Relaxed structures from a DFT study of interstitial H next to interstitial N in AlN (P63mc)

They can include metastable forms, forms that only their symmetry keeps from distorting, and reference structures, such as a clean host or a free molecule. Many lattices were held, and may come from another functional. Learned potentials proposed many of the starting structures, and made any amorphous part.

A supercell with the defect (80 Al, 1 H and 81 N atoms, charge -2), relaxed in r2SCAN:
162
Lattice="-12.4285 0 0 6.2142 -5.3817 9.9579 -1.5536 13.4542 0" pbc="T T T"
Al -9.316 1.787 0.012
Al -6.214 1.778 0.014
Al -3.119 1.786 0.007
Al -7.763 4.481 0.017
Al -4.658 4.476 0.002
Al -12.429 7.182 0.008
Al -9.313 7.19 0.02
Al -3.106 7.176 0.004
Al -10.864 9.869 0.019
Al -4.662 9.863 -0.001
Al -1.552 9.865 0.011
Al -12.425 12.548 0.012
N -7.814 -0.872 1.84
N -4.633 -0.914 1.83
N -7.736 9.847 1.834
N -10.88 -0.899 1.9
N -1.536 -0.893 1.877
N -9.328 1.797 1.902
N -6.21 1.772 1.914
N -3.116 1.785 1.901
N -0.004 1.8 1.891
N -10.878 4.492 1.895
N -7.764 4.473 1.911
N -4.66 4.471 1.9
N -1.557 4.49 1.895
N -6.211 7.146 1.881
N -9.311 7.184 1.911
N -3.111 7.179 1.905
N -0.002 7.184 1.906
N -10.86 9.868 1.918
N -4.658 9.861 1.887
N -1.555 9.865 1.91
Al -4.668 0.841 2.543
Al -10.879 0.897 2.487
Al -7.77 0.881 2.521
Al -1.558 0.896 2.483
Al -9.328 3.584 2.49
Al -6.211 3.563 2.502
Al -3.106 3.575 2.49
Al -0.002 3.592 2.48
Al -10.869 6.289 2.489
Al -7.767 6.271 2.497
Al -4.661 6.266 2.489
Al -1.556 6.286 2.492
Al -9.277 9.003 2.547
Al -6.219 8.95 2.465
Al -3.122 8.98 2.517
Al 0.01 8.982 2.506
Al -10.863 11.669 2.522
Al -7.807 11.682 2.481
Al -4.654 11.671 2.461
Al -1.553 11.665 2.496
N -6.105 -0.964 4.179
N -8.431 11.144 4.178
N -3.009 -1.742 4.327
N -6.205 8.838 4.33
N -9.446 -1.752 4.404
N -0.013 -1.782 4.391
N -1.536 0.92 4.388
N 1.518 0.922 4.392
N -7.866 0.99 4.406
N -4.575 0.975 4.428
N -9.351 3.612 4.39
N -6.212 3.565 4.398
N -3.083 3.615 4.387
N -0.013 3.602 4.384
N -7.772 6.231 4.396
N -4.65 6.244 4.387
N -1.561 6.306 4.39
N 1.526 6.261 4.387
N -9.35 8.852 4.429
N -3.155 8.998 4.41
N -0.007 8.988 4.398
Al -7.814 -0.872 4.932
Al -1.532 -0.875 4.974
Al 1.503 -0.87 4.993
Al -6.213 1.733 4.971
Al -9.373 1.829 4.991
Al -3.071 1.833 4.991
Al -0.011 1.815 4.979
Al -7.768 4.449 4.978
Al -4.658 4.459 4.976
Al -1.553 4.515 4.974
Al 1.534 4.49 4.975
Al -9.335 7.118 4.989
Al -6.209 7.118 4.97
Al -3.13 7.202 4.972
Al -0.001 7.199 4.972
Al -4.808 9.948 4.995
Al -1.58 9.879 4.972
Al 1.593 9.895 4.965
Al -4.546 -0.906 5.058
Al -7.702 9.762 5.056
H -4.835 -2.596 5.433
N -3.111 -3.589 6.91
N -0.005 -3.581 6.874
N 3.106 -3.587 6.877
N -7.758 -0.904 6.863
N -1.549 -0.892 6.886
N 1.542 -0.888 6.899
N -6.214 1.791 6.888
N -3.085 1.817 6.895
N -0.003 1.796 6.881
N 3.092 1.798 6.895
N -7.769 4.469 6.882
N -4.66 4.476 6.875
N -1.549 4.496 6.873
N 1.548 4.476 6.873
N -9.328 7.14 6.892
N -6.215 7.157 6.877
N -3.115 7.176 6.873
N 0 7.18 6.872
N -6.238 -3.651 6.97
N -4.622 -0.848 6.972
Al -6.194 -1.809 7.444
Al -3.098 -1.794 7.501
Al -0.003 -1.796 7.478
Al 3.115 -1.794 7.452
Al -7.766 0.888 7.453
Al -4.648 0.93 7.489
Al -1.554 0.898 7.478
Al 1.548 0.899 7.479
Al -6.213 3.579 7.47
Al -3.101 3.6 7.472
Al -0.002 3.587 7.463
Al 3.103 3.586 7.475
Al -7.767 6.265 7.471
Al -4.663 6.269 7.463
Al -1.557 6.29 7.456
Al 1.545 6.266 7.464
Al 3.081 8.942 7.479
Al -6.211 8.952 7.496
Al -3.112 8.976 7.457
Al -0.002 8.981 7.453
N 1.549 -4.481 9.348
N 0.009 3.577 9.349
N -1.558 6.282 9.342
N 1.558 6.266 9.349
N -4.655 -4.497 9.389
N -1.552 -4.479 9.354
N 4.643 -4.496 9.379
N -6.213 -1.793 9.365
N -3.098 -1.796 9.395
N 0 -1.802 9.38
N 3.109 -1.797 9.364
N -4.655 0.92 9.393
N -1.554 0.892 9.375
N 1.556 0.892 9.375
N 4.661 0.899 9.367
N -6.21 3.593 9.376
N -3.105 3.594 9.361
N 3.111 3.587 9.371
N -7.764 6.271 9.368
N -4.667 6.27 9.353
Al -6.221 -3.593 9.943
Al -4.66 -0.89 9.948
Al -1.544 4.486 9.94
Al -3.118 7.181 9.941
Al 0.004 7.174 9.934
Al 4.663 -0.9 9.95
Al 0 1.788 9.956
Al 3.107 7.169 9.952
